Relaxed structures from a DFT study of a Si dangling bond (backed by three Si, a model of the Pb1 centre) near the interface of Si4O5N2 on Si(001)

They can include metastable forms and reference structures, such as a clean host or a free molecule. Learned potentials proposed many of the starting structures, and made any amorphous part.

A reaction's end (H6N22O54Si154, charge -1, net moment 1 μB), relaxed in r2SCAN:
236
Lattice="11.5491 0 0 0 11.5491 0 -0.5436 -0.5228 28.8671" pbc="T T T"
O 10.876 7.283 0.152
O 0.422 11.339 0.291
O 3.296 11.298 0.342
Si 10.306 11.408 0.51
Si 9.292 3.846 0.553
O 5.085 6.047 0.589
Si 4.964 11.253 0.645
Si 2.197 3.724 0.668
Si 4.481 7.56 0.66
Si 2.155 7.654 0.676
Si 5.178 3.313 0.823
Si 1.854 0.093 1.009
Si 9.444 7.438 1.005
Si 9.563 1.786 1.796
O 5.512 8.064 1.841
Si 5.457 5.268 2.024
Si 1.835 5.705 1.993
Si 9.579 9.56 1.97
Si 5.486 1.477 2.119
Si 1.843 2.004 2.243
Si 9.391 5.507 2.227
H 1.793 10.627 2.161
Si 5.542 9.643 2.296
Si 1.89 9.036 2.482
Si 7.586 1.717 3.252
Si 11.351 1.846 3.402
Si 7.391 5.596 3.401
Si 11.436 5.562 3.4
Si 7.633 9.633 3.389
Si 3.648 5.56 3.507
Si 11.367 9.392 3.528
Si 3.707 1.719 3.625
Si 3.729 9.532 3.786
Si 7.493 3.646 4.729
Si 7.509 7.59 4.71
Si 7.589 -0.076 4.807
Si 11.389 3.703 4.841
Si 11.345 7.455 4.843
Si 11.393 11.417 4.764
Si 3.709 3.68 4.914
Si 3.719 7.477 4.912
Si 3.638 11.441 5.049
Si 9.42 3.695 6.149
Si 1.751 3.672 6.23
Si 5.65 3.662 6.221
Si 1.74 7.518 6.201
Si 5.662 7.536 6.208
Si 9.401 7.513 6.161
Si 5.663 11.421 6.215
Si 9.493 11.427 6.173
Si 1.673 11.424 6.261
Si 9.422 5.608 7.55
Si 1.714 9.461 7.541
Si 9.448 9.472 7.508
Si 1.727 1.776 7.612
Si 5.633 1.757 7.595
Si 9.466 1.782 7.552
Si 1.747 5.611 7.584
Si 5.655 5.607 7.565
Si 5.623 9.477 7.552
Si 3.685 1.745 8.921
Si 7.549 1.749 8.937
Si 3.701 5.623 8.924
Si 11.358 5.617 8.932
Si 3.655 9.486 8.877
Si 7.544 9.488 8.911
Si 11.359 9.479 8.907
Si 11.366 1.771 8.956
Si 7.539 5.613 8.96
Si -0.175 -0.165 10.315
Si 3.661 -0.175 10.289
Si 7.528 -0.165 10.324
Si -0.171 3.685 10.301
Si 3.688 3.667 10.267
Si 7.527 3.666 10.283
Si -0.172 7.579 10.274
Si 3.663 7.587 10.262
Si 7.536 7.576 10.28
Si 1.774 3.65 11.641
Si 9.441 3.636 11.625
Si 5.601 3.676 11.633
Si 9.465 7.604 11.63
Si 5.588 7.655 11.611
Si 1.763 -0.174 11.689
Si 5.568 -0.163 11.664
Si 9.458 -0.158 11.689
Si 1.749 7.557 11.656
Si 9.482 5.61 12.844
Si 5.54 5.689 12.85
Si 5.561 1.753 13.023
Si 1.756 5.584 12.964
Si 1.748 1.75 13.067
Si 9.443 1.755 13.065
Si 1.802 9.46 13.08
Si 5.617 9.521 13.113
Si 9.448 9.491 13.081
Si 7.517 5.77 14.049
Si -0.213 5.437 14.254
Si 3.694 5.672 14.313
Si 7.478 1.723 14.39
Si 3.675 1.81 14.446
Si -0.152 9.419 14.405
Si -0.184 1.707 14.45
Si 3.711 9.459 14.53
Si 7.555 9.623 14.523
Si 7.325 3.856 15.296
Si -0.128 7.363 15.533
Si 7.525 7.545 15.596
Si -0.188 -0.238 15.819
Si 3.735 -0.103 15.825
Si -0.265 3.614 15.843
Si 3.609 3.807 15.754
Si 3.729 7.474 15.877
Si 7.62 -0.018 16.066
Si 9.065 3.858 16.756
Si 5.62 4.446 16.807
Si 9.483 7.085 16.778
Si 1.681 6.878 16.931
Si 1.745 0.176 17.032
Si 5.775 6.796 16.95
H 1.725 1.674 17.058
Si 1.7 4.375 17.07
Si 5.579 -0.042 17.319
N 9.279 5.429 17.42
Si 9.678 -0.038 17.485
O 8.303 2.763 17.799
O 1.366 7.845 18.235
O 5.36 10.112 18.227
N 5.649 1.342 18.447
O 6.035 3.955 18.359
N 9.768 7.633 18.423
O 6.273 6.979 18.513
O 9.475 10.238 18.477
O 10.235 1.116 18.551
Si 6.898 2.602 18.618
O 1.978 3.713 18.561
Si 9.691 6.006 18.952
Si 1.839 -0.054 19.365
Si 9.383 8.935 19.428
O 11.122 5.437 19.466
N 3.554 -0.104 19.633
O 3.409 8.666 19.579
Si 4.422 9.939 19.565
Si 1.799 8.373 19.692
Si 4.536 1.319 19.805
Si 7.127 7.064 19.889
N 1.04 1.487 19.965
Si 1.916 3.039 20.038
N 7.793 8.666 20.02
Si 10.862 1.321 20.051
O 7.396 2.327 20.127
N 8.473 5.925 20.129
N 1.177 9.989 20.058
N 3.478 2.526 20.583
O 1.347 7.1 20.686
O 7.553 -0.297 20.811
Si 0.434 5.701 20.823
O 10.364 9.024 20.775
O 5.406 9.706 20.827
O 10.603 -0.005 20.933
O 10.141 2.502 20.909
H 6.135 6.838 20.94
O 1.315 4.294 20.984
Si 7.012 9.748 21.074
Si 7.042 1.188 21.247
Si -0.106 10.191 21.189
N 5.362 1.158 21.362
Si 9 5.652 21.736
N 10.735 5.876 22.031
H 2.892 0.528 22.103
Si 3.872 1.617 22.086
O 8.61 4.161 22.23
Si 9.244 2.679 22.273
O 7.993 1.652 22.47
O 8.082 6.702 22.562
O 7.318 9.283 22.609
O 0.55 10.36 22.674
Si 7.22 7.83 23.323
O 5.63 7.452 23.371
O 10.164 2.469 23.576
O 3.94 2.059 23.656
H 1.232 4.73 23.736
Si 10.95 6.178 23.718
O 10.798 7.765 24.063
Si 1.01 10.894 24.163
H 7.057 4.404 24.322
N 0.853 5.479 24.3
O 3.218 8.118 24.347
O 2.515 -0.059 24.38
O 9.634 5.555 24.456
O 0.049 0.561 24.6
Si 4.698 7.537 24.694
Si 3.578 1.052 24.927
Si 10.495 1.681 24.944
N 7.827 7.767 24.923
N 0.873 9.502 25.141
N 7.093 4.971 25.158
Si 8.37 6.101 25.319
Si 10.897 8.771 25.34
O 4.914 0.287 25.428
O 4.587 6.048 25.369
O 9.782 9.936 25.412
O 9.22 0.941 25.619
Si 2.189 8.517 25.561
N 5.372 8.642 25.826
O 11.053 2.778 25.975
Si 1.332 5.564 25.961
Si 7.053 8.848 26.042
N 7.272 10.572 26.035
O 3.02 1.96 26.144
Si 5.718 5.159 26.161
O 1.792 7.09 26.213
Si 8.903 11.028 26.246
O 2.459 4.479 26.377
Si 5.929 -0.062 26.666
O 10.855 7.933 26.714
O 2.958 9.386 26.675
N 5.085 3.684 26.78
N 8.851 6.169 26.941
Si 3.39 3.308 27.013
N -0.026 5.27 26.98
Si 4.455 9.109 27.192
O 6.492 1.319 27.302
Si -0.407 3.634 27.339
O 6.277 6.044 27.411
Si 10.443 6.528 27.421
O 7.447 8.394 27.556
O 9.253 10.998 27.834
Si 6.06 2.771 27.93
N 5.091 10.561 27.889
Si 7.606 6.804 27.951
O 0.706 2.902 28.238
O 4.422 7.913 28.249
O 9.838 3.57 28.253
O 7.402 3.471 28.495
N 3.175 3.028 28.724

A reaction's end (H6N22O54Si154, charge -1, net moment 1 μB), relaxed in r2SCAN:
236
Lattice="11.5491 0 0 0 11.5491 0 -0.5436 -0.5228 28.8671" pbc="T T T"
O 10.883 7.266 0.169
O 3.302 11.335 0.328
O 0.404 11.356 0.292
Si 2.244 3.26 0.495
Si 10.31 11.414 0.5
Si 9.321 3.834 0.593
O 5.004 6.028 0.589
Si 4.946 11.241 0.633
Si 4.445 7.561 0.667
Si 2.124 7.695 0.707
Si 5.244 3.29 0.823
Si 9.448 7.448 1.014
Si 1.844 11.304 1.137
H 1.85 4.668 1.192
Si 9.554 1.779 1.817
O 5.499 8.05 1.836
Si 5.421 5.265 2.017
Si 9.552 9.582 1.964
Si 5.506 1.458 2.126
Si 9.351 5.526 2.243
Si 1.792 6.006 2.24
Si 1.837 1.779 2.258
Si 1.836 9.348 2.335
Si 5.52 9.637 2.288
Si 7.586 1.725 3.273
Si 11.342 1.887 3.41
Si 7.352 5.618 3.409
Si 7.607 9.649 3.381
Si 11.356 5.632 3.479
Si 11.363 9.473 3.495
Si 3.723 1.744 3.627
Si 3.667 5.581 3.565
Si 3.669 9.573 3.732
Si 7.478 3.664 4.734
Si 7.487 7.618 4.714
Si 7.579 -0.07 4.818
Si 11.37 -0.085 4.776
Si 3.695 3.687 4.937
Si 11.381 3.734 4.86
Si 3.7 7.545 4.905
Si 11.323 7.558 4.86
Si 3.644 -0.092 5.043
Si 5.655 -0.109 6.224
Si 9.478 -0.095 6.188
Si 1.739 3.696 6.249
Si 5.641 3.681 6.233
Si 9.406 3.721 6.157
Si 1.727 7.554 6.203
Si 5.641 7.577 6.209
Si 9.379 7.561 6.17
Si 1.671 -0.098 6.251
Si 9.412 5.643 7.547
Si 1.706 9.495 7.544
Si 9.43 9.506 7.527
Si 1.717 1.792 7.619
Si 5.624 1.776 7.604
Si 9.449 1.809 7.563
Si 1.736 5.643 7.585
Si 5.64 5.638 7.561
Si 5.614 9.505 7.566
Si 3.675 1.765 8.928
Si 7.536 1.772 8.949
Si 3.69 5.648 8.925
Si 11.347 5.641 8.932
Si 3.643 9.512 8.884
Si 7.53 9.517 8.927
Si 11.351 9.503 8.911
Si 11.354 1.791 8.96
Si 7.527 5.642 8.956
Si 3.654 -0.153 10.296
Si -0.184 -0.145 10.321
Si 7.518 -0.14 10.338
Si -0.178 3.706 10.301
Si 3.679 3.69 10.268
Si 7.517 3.694 10.283
Si -0.179 7.6 10.276
Si 3.654 7.609 10.264
Si 7.526 7.598 10.284
Si 1.766 3.668 11.642
Si 5.593 3.698 11.635
Si 9.433 3.655 11.625
Si 9.458 7.62 11.631
Si 5.58 7.672 11.614
Si 1.755 -0.157 11.693
Si 5.558 -0.144 11.674
Si 9.451 -0.142 11.695
Si 1.742 7.572 11.658
Si 9.477 5.628 12.846
Si 5.533 5.708 12.854
Si 5.555 1.773 13.026
Si 1.751 5.6 12.967
Si 1.742 1.766 13.068
Si 9.438 1.773 13.066
Si 1.798 9.472 13.081
Si 5.61 9.535 13.117
Si 9.443 9.504 13.081
Si 7.512 5.785 14.051
Si -0.217 5.45 14.255
Si 3.689 5.685 14.318
Si -0.188 1.719 14.45
Si 7.474 1.736 14.39
Si 3.669 1.823 14.449
Si -0.156 9.426 14.402
Si 3.704 9.467 14.533
Si 7.551 9.63 14.523
Si 7.323 3.869 15.295
Si -0.13 7.374 15.536
Si 7.522 7.556 15.603
Si -0.192 -0.233 15.812
Si 3.729 -0.096 15.824
Si -0.265 3.624 15.841
Si 3.607 3.818 15.756
Si 3.727 7.484 15.885
Si 7.618 -0.012 16.058
Si 9.066 3.866 16.751
Si 5.619 4.452 16.809
Si 9.483 7.092 16.781
Si 1.678 6.887 16.936
Si 1.739 0.175 17.032
Si 5.774 6.801 16.958
H 1.716 1.673 17.065
Si 1.697 4.386 17.069
Si 5.58 -0.045 17.309
N 9.285 5.435 17.42
Si 9.675 -0.042 17.476
O 8.307 2.766 17.789
O 1.359 7.852 18.243
O 5.368 10.11 18.222
N 5.651 1.343 18.428
O 6.039 3.954 18.359
N 9.774 7.636 18.427
O 10.242 1.115 18.533
O 6.279 6.971 18.521
O 9.467 10.239 18.475
Si 6.902 2.6 18.606
O 1.977 3.716 18.556
Si 9.703 6.007 18.952
Si 1.841 -0.058 19.365
Si 9.383 8.937 19.43
O 11.135 5.441 19.466
N 3.558 -0.108 19.618
O 3.412 8.666 19.573
Si 4.428 9.936 19.558
Si 1.802 8.374 19.699
Si 4.54 1.316 19.785
Si 7.138 7.052 19.894
Si 10.866 1.323 20.032
N 1.044 1.487 19.958
Si 1.922 3.037 20.029
N 7.797 8.656 20.025
O 7.404 2.31 20.111
N 8.489 5.916 20.132
N 1.184 9.99 20.077
N 3.486 2.521 20.567
O 1.358 7.098 20.691
O 7.559 -0.313 20.816
Si 0.448 5.697 20.823
O 10.363 9.03 20.777
O 5.408 9.698 20.824
O 10.601 0.001 20.918
O 10.138 2.508 20.876
H 6.149 6.821 20.948
O 1.329 4.29 20.982
Si 7.013 9.734 21.079
Si 7.046 1.175 21.233
Si -0.111 10.199 21.195
N 5.366 1.145 21.338
Si 9.019 5.64 21.738
N 10.755 5.86 22.037
H 2.89 0.521 22.08
Si 3.879 1.602 22.063
Si 9.252 2.663 22.249
O 8.629 4.15 22.235
O 7.994 1.648 22.454
O 8.103 6.688 22.566
O 7.317 9.263 22.614
O 0.515 10.38 22.692
Si 7.234 7.808 23.329
O 5.645 7.421 23.376
O 10.196 2.408 23.526
O 3.966 2.029 23.633
Si 10.972 6.153 23.725
H 1.257 4.708 23.75
O 10.815 7.74 24.069
Si 1.006 10.886 24.181
H 7.079 4.391 24.321
N 0.87 5.449 24.32
O 3.23 8.083 24.345
O 2.524 -0.086 24.355
O 9.657 5.529 24.462
O 0.075 0.563 24.672
Si 4.711 7.505 24.697
Si 3.599 1.016 24.895
Si 10.467 1.656 24.927
N 7.844 7.74 24.928
N 0.883 9.477 25.14
N 7.12 4.951 25.161
Si 8.397 6.077 25.326
O 4.927 0.25 25.411
O 4.609 6.015 25.373
Si 10.913 8.739 25.352
O 9.796 9.9 25.438
O 9.186 0.895 25.558
Si 2.203 8.494 25.558
N 5.382 8.606 25.833
O 10.891 2.812 25.958
Si 1.363 5.537 25.978
Si 7.062 8.816 26.044
N 7.274 10.536 26.03
O 3.041 1.944 26.092
Si 5.747 5.139 26.164
O 1.815 7.067 26.221
Si 8.9 11.003 26.24
O 2.502 4.457 26.386
Si 5.933 -0.096 26.658
O 10.883 7.885 26.716
O 2.969 9.374 26.661
N 5.128 3.656 26.775
Si 3.441 3.268 26.97
N 0.021 5.226 27.02
N 8.878 6.13 26.951
Si 4.459 9.086 27.192
O 6.495 1.286 27.293
Si -0.389 3.588 27.339
O 6.298 6.01 27.428
Si 10.472 6.487 27.442
O 7.466 8.363 27.554
O 9.238 11.029 27.828
Si 6.125 2.751 27.92
N 5.099 10.535 27.885
O 0.769 2.699 28.046
Si 7.631 6.778 27.957
O 4.402 7.884 28.241
O 7.514 3.425 28.411
O 10.002 3.58 28.437
N 3.243 2.888 28.673

A reaction's end (H6N22O54Si154, charge -1, net moment 1 μB), relaxed in r2SCAN:
236
Lattice="11.5491 0 0 0 11.5491 0 -0.5436 -0.5228 28.8671" pbc="T T T"
O 10.913 7.292 0.163
O 0.405 11.345 0.281
O 3.306 11.321 0.312
Si 10.311 11.417 0.5
Si 9.299 3.838 0.569
O 5.15 6.022 0.587
Si 4.572 7.532 0.648
Si 4.947 11.252 0.628
Si 2.199 3.558 0.658
Si 5.197 3.28 0.83
Si 9.47 7.448 1.01
Si 2.275 7.584 1.016
Si 1.849 11.349 1.114
Si 9.563 1.784 1.807
O 5.564 8.075 1.82
Si 5.473 5.234 2.035
Si 1.792 5.522 2.022
Si 9.555 9.582 1.961
Si 5.487 1.453 2.133
Si 1.838 1.824 2.227
Si 9.378 5.511 2.226
Si 5.539 9.662 2.283
Si 1.82 9.422 2.376
Si 7.586 1.72 3.256
Si 11.354 1.854 3.407
Si 7.389 5.602 3.415
Si 11.402 5.557 3.426
Si 7.619 9.65 3.389
Si 3.65 5.557 3.503
Si 11.341 9.452 3.514
Si 3.697 1.723 3.627
Si 3.692 9.562 3.734
Si 7.491 3.647 4.735
Si 7.5 7.607 4.707
Si 7.585 -0.067 4.817
Si 11.353 7.496 4.815
Si 11.365 11.444 4.785
Si 3.696 3.683 4.914
Si 11.375 3.7 4.857
Si 3.697 7.511 4.875
Si 3.644 11.444 5.048
Si 9.407 7.529 6.141
Si 9.478 -0.11 6.194
Si 1.742 3.682 6.235
Si 5.641 3.673 6.217
Si 9.411 3.698 6.161
Si 1.734 7.532 6.189
Si 5.64 7.554 6.185
Si 5.659 11.425 6.221
Si 1.67 11.43 6.254
Si 9.419 5.626 7.539
Si 1.71 9.471 7.537
Si 9.443 9.476 7.51
Si 1.723 1.779 7.61
Si 5.623 1.766 7.592
Si 9.453 1.792 7.568
Si 1.742 5.625 7.576
Si 5.643 5.625 7.551
Si 5.616 9.481 7.551
Si 3.677 1.753 8.922
Si 7.535 1.759 8.943
Si 3.694 5.634 8.918
Si 7.531 5.63 8.947
Si 11.353 5.629 8.927
Si 3.649 9.493 8.876
Si 7.537 9.49 8.911
Si 11.356 9.485 8.906
Si 11.362 1.778 8.957
Si -0.178 -0.16 10.315
Si 3.657 -0.168 10.288
Si 7.521 -0.16 10.322
Si -0.174 3.695 10.297
Si 3.682 3.678 10.263
Si 7.519 3.682 10.277
Si -0.176 7.586 10.275
Si 3.658 7.594 10.261
Si 7.53 7.582 10.281
Si 9.435 3.645 11.618
Si 1.77 3.658 11.639
Si 5.596 3.687 11.63
Si 9.461 7.609 11.629
Si 5.583 7.66 11.611
Si 1.76 -0.169 11.688
Si 5.563 -0.159 11.665
Si 9.453 -0.153 11.685
Si 1.746 7.561 11.655
Si 9.479 5.616 12.843
Si 5.536 5.696 12.851
Si 5.559 1.76 13.018
Si 1.753 5.59 12.964
Si 1.745 1.756 13.064
Si 9.44 1.762 13.06
Si 1.8 9.464 13.078
Si 5.612 9.525 13.114
Si 9.445 9.496 13.078
Si 7.514 5.775 14.048
Si -0.216 5.441 14.254
Si 3.692 5.676 14.315
Si -0.187 1.712 14.446
Si 7.476 1.728 14.387
Si 3.673 1.815 14.443
Si -0.154 9.422 14.402
Si 3.708 9.461 14.531
Si 7.553 9.625 14.522
Si 7.324 3.861 15.295
Si -0.129 7.367 15.532
Si 7.523 7.548 15.597
Si -0.19 -0.236 15.814
Si 3.733 -0.099 15.823
Si -0.265 3.617 15.84
Si 3.609 3.81 15.754
Si 3.728 7.477 15.879
Si 7.618 -0.015 16.06
Si 9.065 3.86 16.753
Si 5.619 4.448 16.808
Si 9.482 7.088 16.776
Si 1.68 6.881 16.931
Si 1.743 0.176 17.029
Si 5.774 6.797 16.952
H 1.721 1.674 17.061
Si 1.699 4.377 17.068
Si 5.58 -0.043 17.315
N 9.282 5.431 17.419
Si 9.677 -0.038 17.48
O 8.304 2.765 17.796
O 1.363 7.846 18.238
O 5.363 10.112 18.225
N 5.651 1.341 18.443
O 6.037 3.954 18.36
N 9.77 7.635 18.422
O 10.239 1.118 18.543
O 6.276 6.977 18.515
O 9.472 10.24 18.476
Si 6.9 2.601 18.615
O 1.979 3.714 18.559
Si 9.697 6.007 18.95
Si 1.841 -0.055 19.363
Si 9.383 8.937 19.427
O 11.127 5.44 19.466
N 3.556 -0.105 19.629
O 3.41 8.666 19.576
Si 4.424 9.938 19.562
Si 1.8 8.374 19.693
Si 4.539 1.318 19.801
Si 7.133 7.06 19.889
Si 10.865 1.323 20.042
N 1.043 1.487 19.961
Si 1.92 3.039 20.034
N 7.795 8.663 20.023
O 7.4 2.32 20.122
N 8.481 5.921 20.129
N 1.18 9.99 20.063
N 3.482 2.525 20.579
O 1.351 7.101 20.688
O 7.555 -0.304 20.817
Si 0.44 5.699 20.822
O 10.365 9.027 20.774
O 5.407 9.702 20.826
O 10.601 -0.003 20.924
O 10.143 2.504 20.899
H 6.143 6.831 20.943
O 1.322 4.294 20.983
Si 7.013 9.742 21.077
Si 7.045 1.183 21.245
Si -0.108 10.195 21.188
N 5.365 1.156 21.358
Si 9.01 5.645 21.734
N 10.744 5.867 22.034
H 2.895 0.525 22.097
Si 3.875 1.613 22.081
O 8.619 4.156 22.232
Si 9.251 2.673 22.266
O 7.997 1.65 22.466
O 8.097 6.694 22.564
O 7.316 9.272 22.613
O 0.537 10.373 22.678
Si 7.229 7.817 23.325
O 5.64 7.428 23.37
O 10.179 2.451 23.562
O 3.944 2.052 23.652
H 1.244 4.721 23.741
Si 10.957 6.163 23.722
O 10.799 7.749 24.071
Si 1.008 10.894 24.167
H 7.074 4.384 24.337
N 0.859 5.464 24.31
O 3.227 8.093 24.335
O 2.518 -0.067 24.374
O 9.644 5.537 24.464
O 0.059 0.562 24.631
Si 4.707 7.515 24.691
Si 3.583 1.043 24.921
Si 10.489 1.676 24.943
N 7.835 7.752 24.926
N 0.877 9.487 25.129
N 7.107 4.955 25.169
Si 8.382 6.088 25.324
Si 10.904 8.759 25.344
O 4.918 0.274 25.42
O 4.599 6.03 25.374
O 9.789 9.922 25.426
Si 2.197 8.505 25.543
O 9.21 0.928 25.598
N 5.377 8.624 25.821
O 11.004 2.795 25.976
Si 1.348 5.551 25.967
Si 7.058 8.835 26.039
N 7.273 10.557 26.022
O 3.029 1.953 26.137
Si 5.731 5.146 26.17
O 1.81 7.08 26.214
Si 8.901 11.022 26.243
O 2.478 4.471 26.39
O 2.959 9.388 26.649
Si 5.933 -0.078 26.657
O 10.878 7.918 26.72
N 5.097 3.674 26.792
N 8.868 6.159 26.947
Si 3.403 3.29 27.019
N 0.004 5.26 27.008
Si 4.452 9.105 27.175
O 6.493 1.303 27.297
Si -0.393 3.62 27.352
O 6.294 6.04 27.414
Si 10.458 6.514 27.429
O 7.453 8.385 27.555
O 9.231 11.014 27.832
Si 6.079 2.754 27.932
N 5.101 10.54 27.88
Si 7.626 6.799 27.956
O 0.731 2.837 28.195
O 4.365 7.882 28.208
O 9.888 3.594 28.317
O 7.436 3.451 28.467
H 1.21 7.308 28.528
N 3.193 2.988 28.729

A reaction's end (H6N22O54Si154, charge -1, net moment 1 μB), relaxed in r2SCAN:
236
Lattice="11.5491 0 0 0 11.5491 0 -0.5436 -0.5228 28.8671" pbc="T T T"
O 10.873 7.303 0.168
O 0.383 11.313 0.339
O 3.316 11.45 0.262
Si 10.291 11.423 0.513
Si 9.293 3.847 0.563
O 5.213 6.021 0.588
Si 2.216 7.47 0.569
Si 4.53 7.503 0.629
Si 4.943 11.276 0.609
Si 2.2 3.591 0.679
Si 5.196 3.29 0.827
Si 9.429 7.435 1.007
Si 1.871 11.349 1.093
Si 9.554 1.794 1.811
O 5.49 8.056 1.853
Si 9.442 9.584 1.933
Si 5.494 5.24 2.035
Si 1.865 5.604 1.996
Si 2.171 9.255 2.035
Si 5.49 1.458 2.13
Si 1.836 1.819 2.224
Si 9.391 5.509 2.235
Si 5.474 9.648 2.271
H 0.707 9.1 2.646
Si 7.578 1.723 3.263
Si 11.354 1.88 3.396
Si 7.401 5.591 3.424
Si 11.449 5.574 3.387
Si 7.549 9.637 3.39
Si 3.664 5.55 3.5
Si 3.695 1.72 3.621
Si 11.049 9.471 3.641
Si 3.665 9.536 3.757
Si 7.496 3.642 4.746
Si 7.485 7.597 4.711
Si 7.566 -0.073 4.811
Si 11.363 -0.061 4.788
Si 11.384 3.727 4.845
Si 11.329 7.467 4.836
Si 3.711 3.679 4.913
Si 3.691 7.487 4.879
Si 3.626 11.441 5.034
Si 1.749 3.683 6.226
Si 5.644 3.658 6.227
Si 9.421 3.699 6.159
Si 1.731 7.535 6.188
Si 5.629 7.544 6.194
Si 9.382 7.52 6.153
Si 5.64 11.418 6.216
Si 9.463 11.435 6.189
Si 1.668 11.429 6.258
Si 1.701 9.47 7.54
Si 9.437 9.473 7.51
Si 1.712 1.784 7.608
Si 5.618 1.754 7.598
Si 9.445 1.79 7.569
Si 1.734 5.623 7.575
Si 5.64 5.614 7.558
Si 9.411 5.615 7.554
Si 5.61 9.476 7.552
Si 3.669 1.75 8.921
Si 7.529 1.755 8.947
Si 3.687 5.631 8.919
Si 11.349 5.624 8.933
Si 3.643 9.493 8.876
Si 7.531 9.489 8.913
Si 11.348 9.484 8.908
Si 11.355 1.775 8.959
Si 7.522 5.622 8.959
Si -0.183 -0.162 10.316
Si 3.651 -0.169 10.288
Si 7.518 -0.162 10.325
Si -0.181 3.691 10.3
Si 3.675 3.675 10.263
Si 7.51 3.675 10.284
Si -0.18 7.583 10.275
Si 3.653 7.592 10.26
Si 7.526 7.58 10.283
Si 9.429 3.641 11.621
Si 1.764 3.654 11.641
Si 5.587 3.684 11.634
Si 9.457 7.607 11.63
Si 5.578 7.66 11.612
Si 1.756 -0.172 11.691
Si 5.558 -0.159 11.665
Si 9.45 -0.156 11.688
Si 1.741 7.559 11.657
Si 9.474 5.613 12.844
Si 5.53 5.695 12.852
Si 5.555 1.758 13.024
Si 1.749 5.586 12.966
Si 1.742 1.753 13.067
Si 9.436 1.759 13.063
Si 1.797 9.462 13.083
Si 5.61 9.524 13.115
Si 9.443 9.493 13.081
Si 7.51 5.774 14.048
Si -0.22 5.439 14.254
Si 3.687 5.675 14.316
Si -0.189 1.71 14.448
Si 7.473 1.726 14.39
Si 3.669 1.812 14.446
Si -0.157 9.421 14.406
Si 3.706 9.46 14.533
Si 7.551 9.624 14.523
Si 7.322 3.86 15.296
Si -0.13 7.365 15.534
Si 7.523 7.548 15.597
Si -0.19 -0.236 15.818
Si 3.733 -0.101 15.826
Si -0.268 3.615 15.842
Si 3.606 3.809 15.754
Si 3.726 7.476 15.881
Si 7.619 -0.015 16.064
Si 9.063 3.86 16.755
Si 5.617 4.447 16.809
Si 9.482 7.086 16.779
Si 1.679 6.88 16.934
Si 1.743 0.174 17.034
Si 5.774 6.798 16.954
H 1.723 1.672 17.058
Si 1.698 4.375 17.071
Si 5.579 -0.042 17.319
N 9.283 5.43 17.419
Si 9.678 -0.038 17.486
O 8.303 2.763 17.795
O 1.364 7.848 18.238
O 5.363 10.111 18.224
N 5.65 1.342 18.445
O 6.036 3.954 18.359
N 9.772 7.634 18.423
O 10.238 1.116 18.549
O 6.278 6.977 18.515
O 9.475 10.236 18.476
Si 6.899 2.601 18.617
O 1.979 3.71 18.559
Si 9.699 6.006 18.952
Si 1.842 -0.057 19.369
Si 9.386 8.935 19.43
O 11.13 5.44 19.466
N 3.558 -0.106 19.631
O 3.413 8.665 19.575
Si 4.426 9.937 19.564
Si 1.803 8.372 19.695
Si 4.539 1.318 19.805
Si 7.134 7.06 19.891
Si 10.866 1.32 20.049
N 1.044 1.485 19.964
Si 1.921 3.037 20.037
N 7.797 8.664 20.021
O 7.4 2.324 20.124
N 8.482 5.921 20.128
N 1.183 9.988 20.064
N 3.483 2.525 20.581
O 1.355 7.098 20.687
O 7.556 -0.299 20.81
Si 0.442 5.699 20.825
O 10.369 9.024 20.775
O 5.411 9.703 20.825
O 10.605 -0.006 20.93
O 10.146 2.502 20.904
H 6.141 6.832 20.941
O 1.32 4.29 20.982
Si 7.016 9.745 21.076
Si 7.047 1.186 21.246
Si -0.102 10.191 21.194
N 5.366 1.157 21.36
Si 9.01 5.649 21.735
N 10.744 5.873 22.032
H 2.896 0.528 22.1
Si 3.877 1.616 22.086
O 8.618 4.158 22.227
Si 9.252 2.677 22.272
O 8 1.65 22.467
O 8.094 6.703 22.553
O 7.325 9.281 22.61
O 0.548 10.364 22.681
Si 7.232 7.825 23.322
O 5.643 7.443 23.364
O 10.178 2.464 23.569
O 3.946 2.059 23.654
Si 10.961 6.163 23.723
H 1.168 4.637 23.771
O 10.826 7.748 24.082
Si 1.019 10.895 24.169
H 7.08 4.39 24.319
N 0.855 5.442 24.299
O 3.237 8.123 24.337
O 2.526 -0.062 24.375
O 9.637 5.543 24.447
O 0.065 0.567 24.61
Si 4.711 7.529 24.687
Si 3.588 1.049 24.926
Si 10.5 1.679 24.944
N 7.843 7.758 24.919
N 0.89 9.502 25.146
N 7.105 4.96 25.152
Si 8.383 6.091 25.321
O 4.928 0.284 25.416
O 4.595 6.038 25.358
Si 10.918 8.764 25.355
O 9.801 9.928 25.425
O 9.223 0.933 25.602
Si 2.206 8.51 25.554
N 5.39 8.632 25.818
O 11.031 2.784 25.98
Si 1.337 5.546 25.96
Si 7.07 8.842 26.033
N 7.285 10.565 26.019
O 3.031 1.954 26.143
Si 5.725 5.149 26.15
O 1.787 7.077 26.169
Si 8.912 11.025 26.243
O 2.467 4.467 26.384
Si 5.943 -0.069 26.653
O 10.874 7.933 26.732
O 2.974 9.348 26.69
N 5.091 3.68 26.785
N 8.871 6.162 26.941
Si 3.397 3.296 27.023
N -0.017 5.259 26.991
Si 4.482 9.093 27.192
O 6.502 1.315 27.29
Si -0.394 3.623 27.353
O 6.294 6.045 27.385
Si 10.461 6.526 27.436
O 7.47 8.391 27.547
O 9.241 11.021 27.835
Si 6.073 2.763 27.926
Si 7.618 6.799 27.94
N 5.118 10.55 27.877
O 0.725 2.862 28.219
O 4.48 7.899 28.25
O 9.872 3.578 28.3
O 7.422 3.466 28.478
N 3.19 3.003 28.735
